Relaxed structures from a DFT study of an adlayer of CHC on Al-terminated Al3Ta(110)

They can include metastable forms and reference structures, such as a clean host or a free molecule. Learned potentials proposed many of the starting structures, and made any amorphous part.

A slab (Al66C24H12Ta18), relaxed in rev-vdW-DF2 with the first 48 atoms held:
120
Lattice="10.8783 0 0 -2.7196 12.8247 0 0 0 27.5" pbc="T T F"
Al 1.36 2.138 6
Al 4.079 2.138 6
Al 6.799 2.138 6
Al 9.518 2.138 6
Al -1.36 6.412 6
Al 1.36 6.412 6
Al 4.079 6.412 6
Al 6.799 6.412 6
Al -1.36 10.687 6
Al 1.36 10.687 6
Al 4.079 10.687 6
Al 6.799 10.687 6
Al 0 0 7.36
Ta 2.72 0 7.36
Al 5.439 0 7.36
Ta 8.159 0 7.36
Ta 0 4.275 7.36
Al 2.72 4.275 7.36
Ta 5.439 4.275 7.36
Al 8.159 4.275 7.36
Al 0 8.55 7.36
Ta 2.72 8.55 7.36
Al 5.439 8.55 7.36
Ta 8.159 8.55 7.36
Al 1.36 2.138 8.72
Al 4.079 2.138 8.72
Al 6.799 2.138 8.72
Al 9.518 2.138 8.72
Al -1.36 6.412 8.72
Al 1.36 6.412 8.72
Al 4.079 6.412 8.72
Al 6.799 6.412 8.72
Al -1.36 10.687 8.72
Al 1.36 10.687 8.72
Al 4.079 10.687 8.72
Al 6.799 10.687 8.72
Ta 0 0 10.079
Al 2.72 0 10.079
Ta 5.439 0 10.079
Al 8.159 0 10.079
Al 0 4.275 10.079
Ta 2.72 4.275 10.079
Al 5.439 4.275 10.079
Ta 8.159 4.275 10.079
Ta 0 8.55 10.079
Al 2.72 8.55 10.079
Ta 5.439 8.55 10.079
Al 8.159 8.55 10.079
Al 9.505 2.132 11.41
Al 4.083 2.16 11.437
Al 4.076 6.426 11.406
Al 9.507 6.432 11.41
Al 4.108 10.636 11.415
Al 6.794 2.112 11.501
Al 6.801 6.403 11.508
Al 1.309 6.478 11.493
Al 6.833 10.644 11.507
Al 1.325 10.726 11.453
Al 1.385 2.137 11.554
Al -1.373 10.67 11.587
Ta -0.061 4.283 12.731
Al 2.554 4.427 12.694
Al 2.807 12.645 12.734
Al 8.193 4.354 12.765
Al -0.029 8.625 12.834
Ta 5.482 12.794 12.784
Ta 2.748 0.033 12.896
Al -0.018 0.144 12.892
Al 5.451 8.409 12.919
Ta 8.16 8.442 12.858
Ta 2.674 8.576 12.899
Ta 5.442 4.251 12.964
Al -1.078 6.433 14.104
Al 9.438 2.289 14.183
Al 3.948 6.396 14.233
Al 4.006 10.483 14.161
C -1.355 12.213 14.191
Al 4.056 2.239 14.251
C 3.723 4.361 14.296
Al 6.977 10.611 14.275
C 4.348 0.159 14.353
C 6.843 3.845 14.351
C 1.498 9.334 14.357
C 0.429 5.096 14.486
Al 6.883 1.441 14.607
Al 6.592 6.064 14.577
C 5.38 12.108 14.66
Al 1.218 3.096 14.828
C 8.167 7.059 14.897
Al -1.344 9.664 15.028
C 7.808 3.136 15.137
C -2.244 11.48 15.076
C 5.172 0.906 15.319
C 3.031 3.542 15.349
Al 1.852 7.519 15.402
C 8.152 8.366 15.419
C 0.654 9.926 15.356
Al 0.298 11.911 15.4
C 0.534 6.046 15.486
C 5.318 11.078 15.575
C -0.018 2.008 15.896
C 5.101 6.654 15.887
H 7.227 8.7 15.939
H -2.407 11.942 16.066
H 7.98 3.416 16.189
H 4.865 0.919 16.377
H 3.397 3.614 16.386
H 0.948 9.713 16.404
C 10.041 1.334 16.524
H 0.265 5.785 16.525
H 5.278 11.097 16.671
H 9.344 0.744 17.09
C 5.352 6.918 17.063
C 2.33 8.047 17.212
C 0.03 12.573 17.192
H 5.564 7.148 18.089
C 2.582 0.15 18.332
C 2.545 8.396 18.363
H 2.431 0.509 19.331
H 2.725 8.706 19.373

A slab (Al66C24H12Ta18), relaxed in rev-vdW-DF2 with the first 48 atoms held:
120
Lattice="10.8783 0 0 -2.7196 12.8247 0 0 0 27.5" pbc="T T F"
Al 1.36 2.138 6
Al 4.079 2.138 6
Al 6.799 2.138 6
Al 9.518 2.138 6
Al -1.36 6.412 6
Al 1.36 6.412 6
Al 4.079 6.412 6
Al 6.799 6.412 6
Al -1.36 10.687 6
Al 1.36 10.687 6
Al 4.079 10.687 6
Al 6.799 10.687 6
Al 0 0 7.36
Ta 2.72 0 7.36
Al 5.439 0 7.36
Ta 8.159 0 7.36
Ta 0 4.275 7.36
Al 2.72 4.275 7.36
Ta 5.439 4.275 7.36
Al 8.159 4.275 7.36
Al 0 8.55 7.36
Ta 2.72 8.55 7.36
Al 5.439 8.55 7.36
Ta 8.159 8.55 7.36
Al 1.36 2.138 8.72
Al 4.079 2.138 8.72
Al 6.799 2.138 8.72
Al 9.518 2.138 8.72
Al -1.36 6.412 8.72
Al 1.36 6.412 8.72
Al 4.079 6.412 8.72
Al 6.799 6.412 8.72
Al -1.36 10.687 8.72
Al 1.36 10.687 8.72
Al 4.079 10.687 8.72
Al 6.799 10.687 8.72
Ta 0 0 10.079
Al 2.72 0 10.079
Ta 5.439 0 10.079
Al 8.159 0 10.079
Al 0 4.275 10.079
Ta 2.72 4.275 10.079
Al 5.439 4.275 10.079
Ta 8.159 4.275 10.079
Ta 0 8.55 10.079
Al 2.72 8.55 10.079
Ta 5.439 8.55 10.079
Al 8.159 8.55 10.079
Al 1.347 2.119 11.448
Al 1.334 6.365 11.365
Al 4.072 6.434 11.422
Al 6.763 6.437 11.389
Al 4.053 10.709 11.441
Al 4.083 2.161 11.486
Al 6.776 2.19 11.51
Al 9.502 2.163 11.49
Al 9.513 6.397 11.455
Al -1.319 10.675 11.511
Al 1.379 10.676 11.547
Al 6.831 10.693 11.466
Al 2.688 4.288 12.716
Ta 5.339 4.402 12.705
Al 5.431 8.65 12.744
Ta 8.141 0.03 12.786
Ta 2.757 0.054 12.841
Al 8.005 4.53 12.833
Ta 2.809 8.479 12.761
Al 5.443 0.091 12.886
Al 0.186 8.368 12.897
Ta 8.248 8.501 12.898
Al 8.185 12.665 12.875
Ta -0.093 4.259 13.194
C 3.689 5.929 13.444
Al 1.672 6.273 14.238
C -1.258 8.867 14.247
Al 4.106 10.85 14.171
Al 4.023 2.338 14.302
Al 6.687 2.604 14.331
C 6.606 8.501 14.343
Al 1.191 10.72 14.317
Al 1.339 1.802 14.36
Al 9.381 1.756 14.424
C 1.5 3.938 14.386
C 9.241 3.918 14.432
Al 6.68 6.368 14.4
Al 7.072 10.581 14.414
C 4.714 5.818 14.516
Al 9.387 6.395 14.508
C 5.567 12.307 14.718
C 3.101 9.019 14.767
C 2.848 0.005 14.906
C -0.367 9.587 15.065
Al -1.42 11.332 15.132
C 2.472 3.291 15.192
C 8.303 3.28 15.285
H 4.431 5.106 15.316
Al 4.365 7.567 15.486
C 2.717 10.188 15.489
C 6.302 8.036 15.675
C 5.679 11.348 15.665
C 0.112 1.39 15.835
C 5.253 1.726 15.753
H -0.07 9.132 16.027
C 2.262 6.526 16.14
C -0.16 12.547 16.164
H 2.441 3.441 16.286
H 8.384 3.408 16.378
C -1.095 6.545 16.4
H 6.966 8.307 16.508
C 10.024 1.248 16.598
H 2.888 10.322 16.569
C 5.99 1.362 16.671
H 5.583 11.382 16.757
H 2.736 0.185 17.133
C 2.924 6.766 17.158
H 9.325 1.083 17.396
H 6.635 1.036 17.464
C -0.896 6.615 17.604
H 3.302 6.875 18.159
H -0.712 6.672 18.658

A slab (Al66C24H12Ta18), relaxed in rev-vdW-DF2 with the first 48 atoms held:
120
Lattice="10.8783 0 0 -2.7196 12.8247 0 0 0 27.5" pbc="T T F"
Al 1.36 2.138 6
Al 4.079 2.138 6
Al 6.799 2.138 6
Al 9.518 2.138 6
Al -1.36 6.412 6
Al 1.36 6.412 6
Al 4.079 6.412 6
Al 6.799 6.412 6
Al -1.36 10.687 6
Al 1.36 10.687 6
Al 4.079 10.687 6
Al 6.799 10.687 6
Al 0 0 7.36
Ta 2.72 0 7.36
Al 5.439 0 7.36
Ta 8.159 0 7.36
Ta 0 4.275 7.36
Al 2.72 4.275 7.36
Ta 5.439 4.275 7.36
Al 8.159 4.275 7.36
Al 0 8.55 7.36
Ta 2.72 8.55 7.36
Al 5.439 8.55 7.36
Ta 8.159 8.55 7.36
Al 1.36 2.138 8.72
Al 4.079 2.138 8.72
Al 6.799 2.138 8.72
Al 9.518 2.138 8.72
Al -1.36 6.412 8.72
Al 1.36 6.412 8.72
Al 4.079 6.412 8.72
Al 6.799 6.412 8.72
Al -1.36 10.687 8.72
Al 1.36 10.687 8.72
Al 4.079 10.687 8.72
Al 6.799 10.687 8.72
Ta 0 0 10.079
Al 2.72 0 10.079
Ta 5.439 0 10.079
Al 8.159 0 10.079
Al 0 4.275 10.079
Ta 2.72 4.275 10.079
Al 5.439 4.275 10.079
Ta 8.159 4.275 10.079
Ta 0 8.55 10.079
Al 2.72 8.55 10.079
Ta 5.439 8.55 10.079
Al 8.159 8.55 10.079
Al 9.486 2.111 11.424
Al 4.075 2.183 11.435
Al 4.103 6.408 11.39
Al 9.506 6.434 11.414
Al 6.796 2.129 11.5
Al 6.807 6.398 11.478
Al 1.283 6.484 11.498
Al 4.084 10.639 11.457
Al -1.377 10.683 11.502
Al 1.365 10.713 11.475
Al 6.809 10.665 11.453
Al 1.371 2.13 11.569
Ta -0.091 4.259 12.714
Al 2.543 4.482 12.697
Al 2.811 12.773 12.726
Al 8.157 4.337 12.805
Ta 8.184 8.442 12.841
Ta 2.757 8.478 12.788
Ta 5.447 12.787 12.785
Al 10.846 0.06 12.925
Al 5.461 8.518 12.914
Ta 0.028 12.811 12.935
Ta 5.441 4.274 12.972
Al 0.046 8.775 12.955
Al -1.208 6.338 14.129
Al 9.384 2.237 14.175
Al 4.024 6.399 14.212
Al 3.99 10.574 14.204
Al 6.859 10.682 14.167
C -1.338 12.165 14.203
C 4.303 0.251 14.336
Al 4.105 2.312 14.297
C 6.76 3.696 14.334
C 3.693 4.403 14.311
C 0.413 5.095 14.443
Al 6.72 6.297 14.388
C 2.236 9.352 14.525
Al 1.217 3.087 14.747
C 5.368 12.194 14.741
Al 6.889 1.223 14.848
C 8.358 7.842 14.896
Al -1.623 9.664 15.005
Al 0.696 11.315 14.961
C -2.38 11.556 14.958
C 7.714 3.025 15.135
C 5.055 0.884 15.409
C 2.994 3.566 15.357
C 0.491 6.041 15.437
Al 1.88 7.446 15.375
C 2.397 10.394 15.438
C 8.249 6.628 15.586
C 5.45 11.105 15.583
C 5.185 6.95 15.749
C -0.317 1.947 15.771
H 8.295 11.989 15.953
H 7.915 3.4 16.153
H 4.662 0.837 16.441
H 3.333 3.661 16.402
C -0.207 10.307 16.401
H 0.255 5.778 16.482
H 2.505 10.216 16.519
C 0.546 2.011 16.659
H 8.399 6.495 16.667
H 5.364 11.047 16.674
C 5.439 7.478 16.832
C -0.805 9.338 16.944
C 2.237 7.759 17.265
H 1.239 1.978 17.481
H -1.079 8.663 17.745
H 5.666 7.929 17.778
C 2.373 7.881 18.473
H 2.497 7.989 19.532

A slab (Al66C28H14Ta18), relaxed in rev-vdW-DF2 with the first 48 atoms held:
126
Lattice="10.8783 0 0 -2.7196 12.8247 0 0 0 27.5" pbc="T T F"
Al 1.36 2.138 6
Al 4.079 2.138 6
Al 6.799 2.138 6
Al 9.518 2.138 6
Al -1.36 6.412 6
Al 1.36 6.412 6
Al 4.079 6.412 6
Al 6.799 6.412 6
Al -1.36 10.687 6
Al 1.36 10.687 6
Al 4.079 10.687 6
Al 6.799 10.687 6
Al 0 0 7.36
Ta 2.72 0 7.36
Al 5.439 0 7.36
Ta 8.159 0 7.36
Ta 0 4.275 7.36
Al 2.72 4.275 7.36
Ta 5.439 4.275 7.36
Al 8.159 4.275 7.36
Al 0 8.55 7.36
Ta 2.72 8.55 7.36
Al 5.439 8.55 7.36
Ta 8.159 8.55 7.36
Al 1.36 2.138 8.72
Al 4.079 2.138 8.72
Al 6.799 2.138 8.72
Al 9.518 2.138 8.72
Al -1.36 6.412 8.72
Al 1.36 6.412 8.72
Al 4.079 6.412 8.72
Al 6.799 6.412 8.72
Al -1.36 10.687 8.72
Al 1.36 10.687 8.72
Al 4.079 10.687 8.72
Al 6.799 10.687 8.72
Ta 0 0 10.079
Al 2.72 0 10.079
Ta 5.439 0 10.079
Al 8.159 0 10.079
Al 0 4.275 10.079
Ta 2.72 4.275 10.079
Al 5.439 4.275 10.079
Ta 8.159 4.275 10.079
Ta 0 8.55 10.079
Al 2.72 8.55 10.079
Ta 5.439 8.55 10.079
Al 8.159 8.55 10.079
Al -1.354 6.407 11.431
Al 1.326 6.366 11.375
Al 4.141 6.424 11.393
Al 6.807 6.463 11.378
Al 6.816 10.709 11.434
Al 1.351 2.101 11.456
Al 9.521 2.125 11.487
Al 4.105 2.153 11.512
Al -1.322 10.67 11.476
Al 1.385 10.691 11.51
Al 4.054 10.719 11.521
Al 6.801 2.172 11.598
Al 5.478 8.742 12.648
Al 2.79 4.333 12.721
Ta 5.423 4.463 12.753
Al 8.084 4.506 12.761
Ta 2.853 8.411 12.788
Al 0.241 8.458 12.828
Ta 5.448 12.822 12.814
Ta 2.746 0.022 12.889
Al 5.476 0.007 12.966
Ta 8.278 8.493 12.962
Al 8.149 12.414 13.002
Ta -0.029 4.276 13.098
C 3.742 6.075 13.487
Al 1.686 6.282 14.149
Al 6.751 6.512 14.183
C 6.742 8.814 14.204
Al 9.422 1.815 14.324
Al 1.331 1.874 14.271
Al 4.066 2.404 14.3
C 1.556 3.969 14.328
C -1.106 8.611 14.3
C 9.327 3.977 14.391
Al 1.127 10.814 14.407
Al 6.679 2.871 14.53
C 4.827 6.028 14.526
C 2.856 9.307 14.537
Al -1.131 6.467 14.618
Al 4.609 10.929 14.752
C 5.521 12.788 14.826
C 0.078 12.772 14.958
C -0.331 9.53 15.111
C 2.491 3.318 15.184
Al 4.365 7.969 15.241
C 8.453 3.317 15.304
C 5.921 9.352 15.31
Al -1.483 11.164 15.31
H 4.581 5.43 15.42
C 2.793 10.401 15.437
C 0.004 1.508 15.746
C 5.4 1.742 15.729
C 8.171 6.308 15.851
C 0.797 6.496 15.893
H 0.123 9.116 16.03
C 5.601 12.386 16.123
C -0.093 12.42 16.208
H 2.382 3.44 16.277
H 6.236 8.998 16.33
Al 6.989 10.958 16.31
H 8.689 3.322 16.38
H 2.746 10.244 16.529
C 7.203 6.375 16.615
C 5.504 1.225 16.845
C -0.013 0.969 16.855
H 7.974 0.175 16.969
C 0.185 6.533 16.962
C 3.877 7.548 17.075
H 2.833 0.018 17.19
H 6.359 6.437 17.287
H -0.028 0.558 17.85
H 5.6 0.754 17.806
H -0.36 6.594 17.884
C 7.266 10.477 18.182
C 3.708 7.284 18.255
H 3.535 7.061 19.29
C 7.536 10.208 19.344
H 7.756 9.965 20.365

A slab (Al66C28H14Ta18), relaxed in rev-vdW-DF2 with the first 48 atoms held:
126
Lattice="10.8783 0 0 -2.7196 12.8247 0 0 0 27.5" pbc="T T F"
Al 1.36 2.138 6
Al 4.079 2.138 6
Al 6.799 2.138 6
Al 9.518 2.138 6
Al -1.36 6.412 6
Al 1.36 6.412 6
Al 4.079 6.412 6
Al 6.799 6.412 6
Al -1.36 10.687 6
Al 1.36 10.687 6
Al 4.079 10.687 6
Al 6.799 10.687 6
Al 0 0 7.36
Ta 2.72 0 7.36
Al 5.439 0 7.36
Ta 8.159 0 7.36
Ta 0 4.275 7.36
Al 2.72 4.275 7.36
Ta 5.439 4.275 7.36
Al 8.159 4.275 7.36
Al 0 8.55 7.36
Ta 2.72 8.55 7.36
Al 5.439 8.55 7.36
Ta 8.159 8.55 7.36
Al 1.36 2.138 8.72
Al 4.079 2.138 8.72
Al 6.799 2.138 8.72
Al 9.518 2.138 8.72
Al -1.36 6.412 8.72
Al 1.36 6.412 8.72
Al 4.079 6.412 8.72
Al 6.799 6.412 8.72
Al -1.36 10.687 8.72
Al 1.36 10.687 8.72
Al 4.079 10.687 8.72
Al 6.799 10.687 8.72
Ta 0 0 10.079
Al 2.72 0 10.079
Ta 5.439 0 10.079
Al 8.159 0 10.079
Al 0 4.275 10.079
Ta 2.72 4.275 10.079
Al 5.439 4.275 10.079
Ta 8.159 4.275 10.079
Ta 0 8.55 10.079
Al 2.72 8.55 10.079
Ta 5.439 8.55 10.079
Al 8.159 8.55 10.079
Al 6.78 2.182 11.437
Al 1.347 6.426 11.373
Al 6.788 6.395 11.377
Al 4.08 10.692 11.437
Al 1.345 2.112 11.467
Al 4.095 2.151 11.497
Al -1.341 6.437 11.479
Al 4.083 6.414 11.47
Al -1.308 10.714 11.516
Al 6.816 10.669 11.48
Al 9.515 2.144 11.55
Al 1.395 10.697 11.584
Ta 8.118 0.02 12.731
Al 2.775 4.233 12.725
Ta 5.413 4.37 12.737
Ta 2.781 0.102 12.816
Al 8.087 4.453 12.816
Ta 2.842 8.482 12.752
Al 5.481 8.536 12.765
Al 5.482 0.004 12.87
Ta 8.319 8.551 12.944
Al 8.175 12.677 12.86
Ta 0.009 4.276 12.988
Al 0.197 8.613 12.96
C 3.723 5.898 13.534
Al 1.705 6.314 14.072
Al 4.165 10.653 14.135
Al 6.863 2.35 14.157
C -1.331 9.372 14.222
C 9.493 3.708 14.27
C 1.505 3.898 14.298
C 6.731 8.132 14.279
Al 1.18 1.753 14.392
Al 4.016 2.335 14.409
Al -1.18 6.306 14.407
C 5.831 11.95 14.442
Al 6.608 6.126 14.479
Al 1.329 10.934 14.59
C 4.642 5.683 14.675
C 3.385 0.161 14.777
Al 9.305 1.167 14.927
C 3.142 8.805 14.866
C -0.386 10.014 15.048
C 8.598 3.018 15.083
C 2.386 3.251 15.199
Al 7.484 9.768 15.227
H 4.275 4.939 15.407
C 5.924 10.981 15.404
C 6.232 8.035 15.626
C 2.83 10.006 15.552
C 0.744 6.671 15.743
Al -1.04 11.859 15.749
C 0.337 0.588 15.838
C 5.43 2.024 15.784
C 8.39 5.893 15.827
Al 4.363 7.447 15.816
H -0.161 9.425 15.958
H 8.449 3.366 16.114
C 0.785 12.562 16.071
H 2.302 3.469 16.28
H 5.65 11.199 16.45
H 6.93 8.154 16.49
C 10.088 0.535 16.584
C 6.332 1.77 16.588
C 7.473 5.672 16.627
H 3.022 10.149 16.631
C 0.139 6.954 16.778
H 4.048 0.224 16.884
C 8.461 10.282 16.899
H 7.136 1.553 17.271
H 7.202 12.587 17.347
H 6.72 5.477 17.375
C 3.903 6.864 17.612
H -0.403 7.19 17.674
C -2.003 10.573 18.021
C 3.667 6.448 18.736
H -1.635 10.829 18.996
H 3.445 6.088 19.721

A slab (Al66C28H14Ta18), relaxed in rev-vdW-DF2 with the first 48 atoms held:
126
Lattice="10.8783 0 0 -2.7196 12.8247 0 0 0 27.5" pbc="T T F"
Al 1.36 2.138 6
Al 4.079 2.138 6
Al 6.799 2.138 6
Al 9.518 2.138 6
Al -1.36 6.412 6
Al 1.36 6.412 6
Al 4.079 6.412 6
Al 6.799 6.412 6
Al -1.36 10.687 6
Al 1.36 10.687 6
Al 4.079 10.687 6
Al 6.799 10.687 6
Al 0 0 7.36
Ta 2.72 0 7.36
Al 5.439 0 7.36
Ta 8.159 0 7.36
Ta 0 4.275 7.36
Al 2.72 4.275 7.36
Ta 5.439 4.275 7.36
Al 8.159 4.275 7.36
Al 0 8.55 7.36
Ta 2.72 8.55 7.36
Al 5.439 8.55 7.36
Ta 8.159 8.55 7.36
Al 1.36 2.138 8.72
Al 4.079 2.138 8.72
Al 6.799 2.138 8.72
Al 9.518 2.138 8.72
Al -1.36 6.412 8.72
Al 1.36 6.412 8.72
Al 4.079 6.412 8.72
Al 6.799 6.412 8.72
Al -1.36 10.687 8.72
Al 1.36 10.687 8.72
Al 4.079 10.687 8.72
Al 6.799 10.687 8.72
Ta 0 0 10.079
Al 2.72 0 10.079
Ta 5.439 0 10.079
Al 8.159 0 10.079
Al 0 4.275 10.079
Ta 2.72 4.275 10.079
Al 5.439 4.275 10.079
Ta 8.159 4.275 10.079
Ta 0 8.55 10.079
Al 2.72 8.55 10.079
Ta 5.439 8.55 10.079
Al 8.159 8.55 10.079
Al -1.35 6.405 11.441
Al 1.348 6.402 11.387
Al 4.129 6.457 11.433
Al 6.809 6.454 11.382
Al 4.046 10.709 11.404
Al 6.835 10.727 11.401
Al 1.336 2.09 11.472
Al 9.517 2.091 11.495
Al 4.085 2.176 11.486
Al 6.794 2.172 11.543
Al -1.316 10.703 11.471
Al 1.401 10.7 11.59
Al 2.782 4.353 12.738
Ta 5.414 4.444 12.746
Al 5.494 8.845 12.731
Ta 2.725 0.041 12.835
Al 8.088 4.505 12.776
Ta 2.874 8.481 12.756
Ta 5.408 12.762 12.818
Al 5.406 0.111 12.865
Ta 8.281 8.491 12.93
Al 0.259 8.552 12.871
Ta -0.016 4.258 13.098
C 3.782 6.047 13.512
Al 8.128 11.917 13.464
Al 1.741 6.364 14.141
Al 3.956 10.921 14.106
Al 1.337 1.811 14.249
Al 6.738 6.441 14.211
Al 9.425 1.677 14.292
Al 4.057 2.38 14.278
C 1.544 3.926 14.336
C -1.126 8.496 14.312
C 6.778 8.627 14.261
Al 6.71 2.681 14.398
C 9.348 3.862 14.368
C 4.807 6.002 14.596
Al -1.091 6.404 14.58
Al 1.042 10.836 14.561
C 3.081 9.011 14.777
C 5.426 12.503 14.836
C 0.014 12.716 14.854
C 8.454 3.189 15.236
C 2.479 3.277 15.178
C -0.358 9.393 15.168
H 4.553 5.311 15.422
C 2.711 10.201 15.494
C 6.234 8.856 15.602
C 0.006 1.385 15.686
C 5.41 1.667 15.672
Al 4.497 7.843 15.687
C 8.243 6.134 15.808
Al -1.48 10.914 15.831
C 0.906 6.439 15.919
H 0.242 8.898 15.954
C 5.557 12.233 16.148
C -0.079 12.31 16.135
Al 6.742 10.689 16.167
H 8.624 3.212 16.324
H 2.401 3.409 16.273
H 6.892 8.387 16.372
C 7.309 6.031 16.608
H 2.915 10.326 16.571
C -0.058 0.82 16.782
C 5.489 1.165 16.796
H 8.004 0.123 16.938
H 2.942 0.06 17.02
C 0.33 6.379 17.004
H 6.495 5.954 17.314
C 4.087 7.219 17.492
C 8.058 10.454 17.652
H 10.769 0.408 17.774
H 5.564 0.704 17.763
H -0.192 6.336 17.94
C -1.746 10.226 18.222
C 3.924 6.808 18.632
H -0.847 10.017 18.772
H 3.76 6.453 19.63

A slab (Al66C28H14Ta18), relaxed in rev-vdW-DF2 with the first 48 atoms held:
126
Lattice="10.8783 0 0 -2.7196 12.8247 0 0 0 27.5" pbc="T T F"
Al 1.36 2.138 6
Al 4.079 2.138 6
Al 6.799 2.138 6
Al 9.518 2.138 6
Al -1.36 6.412 6
Al 1.36 6.412 6
Al 4.079 6.412 6
Al 6.799 6.412 6
Al -1.36 10.687 6
Al 1.36 10.687 6
Al 4.079 10.687 6
Al 6.799 10.687 6
Al 0 0 7.36
Ta 2.72 0 7.36
Al 5.439 0 7.36
Ta 8.159 0 7.36
Ta 0 4.275 7.36
Al 2.72 4.275 7.36
Ta 5.439 4.275 7.36
Al 8.159 4.275 7.36
Al 0 8.55 7.36
Ta 2.72 8.55 7.36
Al 5.439 8.55 7.36
Ta 8.159 8.55 7.36
Al 1.36 2.138 8.72
Al 4.079 2.138 8.72
Al 6.799 2.138 8.72
Al 9.518 2.138 8.72
Al -1.36 6.412 8.72
Al 1.36 6.412 8.72
Al 4.079 6.412 8.72
Al 6.799 6.412 8.72
Al -1.36 10.687 8.72
Al 1.36 10.687 8.72
Al 4.079 10.687 8.72
Al 6.799 10.687 8.72
Ta 0 0 10.079
Al 2.72 0 10.079
Ta 5.439 0 10.079
Al 8.159 0 10.079
Al 0 4.275 10.079
Ta 2.72 4.275 10.079
Al 5.439 4.275 10.079
Ta 8.159 4.275 10.079
Ta 0 8.55 10.079
Al 2.72 8.55 10.079
Ta 5.439 8.55 10.079
Al 8.159 8.55 10.079
Al 1.333 2.14 11.426
Al 4.097 2.159 11.447
Al 1.354 6.442 11.385
Al 6.802 6.383 11.387
Al 6.778 2.156 11.459
Al -1.338 6.433 11.501
Al 4.093 6.419 11.483
Al -1.307 10.714 11.529
Al 1.376 10.701 11.537
Al 4.09 10.683 11.463
Al 6.821 10.652 11.492
Al 9.509 2.129 11.556
Ta 2.753 0.15 12.695
Al 2.777 4.207 12.682
Ta 5.425 4.33 12.719
Al 8.101 4.385 12.827
Ta 2.83 8.525 12.795
Al 5.491 8.527 12.787
Al -2.69 12.693 12.848
Ta 5.409 12.803 12.771
Al 2.746 12.73 12.928
Ta 0.003 4.28 12.987
Ta 8.344 8.536 12.989
Al 0.181 8.6 12.963
C 3.758 5.817 13.509
Al 1.771 6.297 14.086
Al 6.925 2.25 14.186
Al 1.152 1.859 14.263
C 9.545 3.62 14.284
C 1.55 3.934 14.283
C 6.75 8.066 14.298
C -1.35 9.433 14.278
Al 4.24 10.562 14.258
Al 4.041 2.398 14.391
Al -1.162 6.322 14.433
C 5.949 11.845 14.423
C 3.814 0.149 14.45
Al 6.625 6.032 14.496
C 4.667 5.52 14.635
C 3.227 8.56 14.921
Al 1.519 10.53 14.882
Al 9.373 1.033 15.039
C 8.688 2.9 15.114
C -0.468 10.145 15.139
C 2.406 3.272 15.201
Al -0.672 12.155 15.297
H 4.258 4.785 15.357
Al 7.593 9.578 15.402
C 6.115 10.9 15.41
C 6.193 7.863 15.607
C 0.733 6.705 15.702
C 3.097 9.707 15.749
C 1.313 12.404 15.716
C 0.558 0.651 15.767
C 5.753 2.256 15.789
C 8.409 5.803 15.824
Al 4.377 7.185 15.845
H 8.508 3.266 16.135
H -0.477 9.75 16.175
H 2.222 3.421 16.283
H 5.847 11.176 16.445
H 4.633 0.028 16.512
H 6.833 7.969 16.507
C 10.38 0.373 16.561
C 7.513 5.529 16.63
C 0.028 7.086 16.64
C 5.058 2.547 16.767
H 3.37 9.72 16.82
C 8.31 9.546 17.224
H 7.649 12.431 17.347
H 6.777 5.293 17.382
H -0.596 7.445 17.441
H 4.448 2.801 17.616
C 3.967 6.566 17.639
C 8.614 9.549 18.409
C 3.725 6.137 18.757
H -1.998 9.562 19.448
H 3.498 5.783 19.743
